Relaxed structures: I4/mmm In(110) on P3121 BiPO4(10-10)

4 cells of In(110) on 1 of BiPO4(10-10), with [1-1-1] along [0001]; the film is strained by +4.7% and −3.0% in the plane and −1.0% along its normal. The learned potential PET-MAD placed the film on the substrate, for up to three pairs of terminations. DFT then relaxed up to 6 Å on each side of the interface, with the rest of the substrate held and the rest of the film rigid, and the same atoms of each slab alone.

The interface (Bi9In20O36P9), relaxed in r2SCAN+rVV10:
74
Lattice="6.4439 0 0 0 6.9527 0 0 0 43.2" pbc="T T F"
O 3.152 1.687 7.357
O 5.154 0.032 7.646
P 4.286 1.02 8.339
Bi 1.47 1.081 8.532
O 5.226 2.151 8.898
O 3.207 4.658 9.396
O 3.346 0.531 9.52
O 1.252 2.928 9.625
Bi 5.245 3.725 10.365
P 2.279 3.914 10.367
O 3.274 3.066 11.242
O 1.354 4.788 11.233
O 5.623 1.937 11.727
O 5.333 4.829 12.583
O 0.816 0.257 12.663
P 0 1.528 12.97
Bi 3.222 1.666 13.211
O 1.028 2.611 13.345
O 3.268 6.088 13.326
Bi 1.074 5.143 13.46
P 4.296 5.004 13.7
O 3.454 3.75 13.978
O 5.416 1.31 14.096
O 5.138 5.39 14.925
O 2.99 1.289 15.399
O 1.12 6.508 15.595
Bi 5.37 0.144 16.346
P 2.148 0.421 16.346
O 3.176 6.508 17.097
O 1.306 1.289 17.293
O 5.602 5.39 17.767
O 5.323 1.31 18.596
O 0.842 3.75 18.714
P 0 5.004 18.992
Bi 3.222 5.143 19.232
O 3.268 2.611 19.347
O 1.028 6.088 19.366
Bi 1.074 1.666 19.481
P 4.294 1.525 19.72
O 3.462 0.268 20.007
O 5.414 4.779 20.124
O 5.142 1.908 20.955
O 2.921 4.844 21.419
O 1.126 3.066 21.518
Bi 5.463 3.632 22.293
P 2.111 3.929 22.362
O 3.164 3.106 23.127
O 1.163 4.691 23.305
O 1.615 0.617 23.389
O 5.981 2.085 23.745
Bi 3.806 6.869 23.966
P 0.547 1.085 24.351
O 6.127 6.855 24.869
In 3.424 2.365 25.419
In 0.503 4.87 25.523
O 1.202 1.787 25.587
In 3.418 5.096 26.285
In 0.513 1.719 27.779
In 4.441 0.262 28.21
In 5.704 4.333 28.299
In 1.597 6.043 28.624
In 3.005 3.009 28.713
In 1.347 0.804 31.189
In 4.569 0.804 31.189
In 1.347 4.281 31.189
In 4.569 4.281 31.189
In 2.959 2.537 33.499
In 6.181 2.537 33.499
In 2.959 6.014 33.499
In 6.181 6.014 33.499
In 1.348 0.803 35.811
In 4.57 0.803 35.811
In 1.348 4.279 35.811
In 4.57 4.279 35.811

The strained slab of I4/mmm In(110) alone (In20), relaxed in r2SCAN+rVV10:
20
Lattice="6.4439 0 0 0 6.9527 0 0 0 22.4" pbc="T T F"
In 1.137 0.815 6.475
In 4.358 0.815 6.475
In 1.137 4.285 6.474
In 4.359 4.284 6.473
In 6.05 2.549 8.799
In 2.828 2.553 8.8
In 2.827 6.028 8.794
In 6.048 6.024 8.794
In 1.52 0.818 11.224
In 4.742 0.818 11.224
In 1.52 4.295 11.224
In 4.742 4.295 11.224
In 3.132 2.551 13.535
In 6.354 2.551 13.535
In 3.132 6.027 13.535
In 6.354 6.027 13.535
In 1.522 0.817 15.847
In 4.744 0.817 15.847
In 1.522 4.293 15.847
In 4.744 4.293 15.847
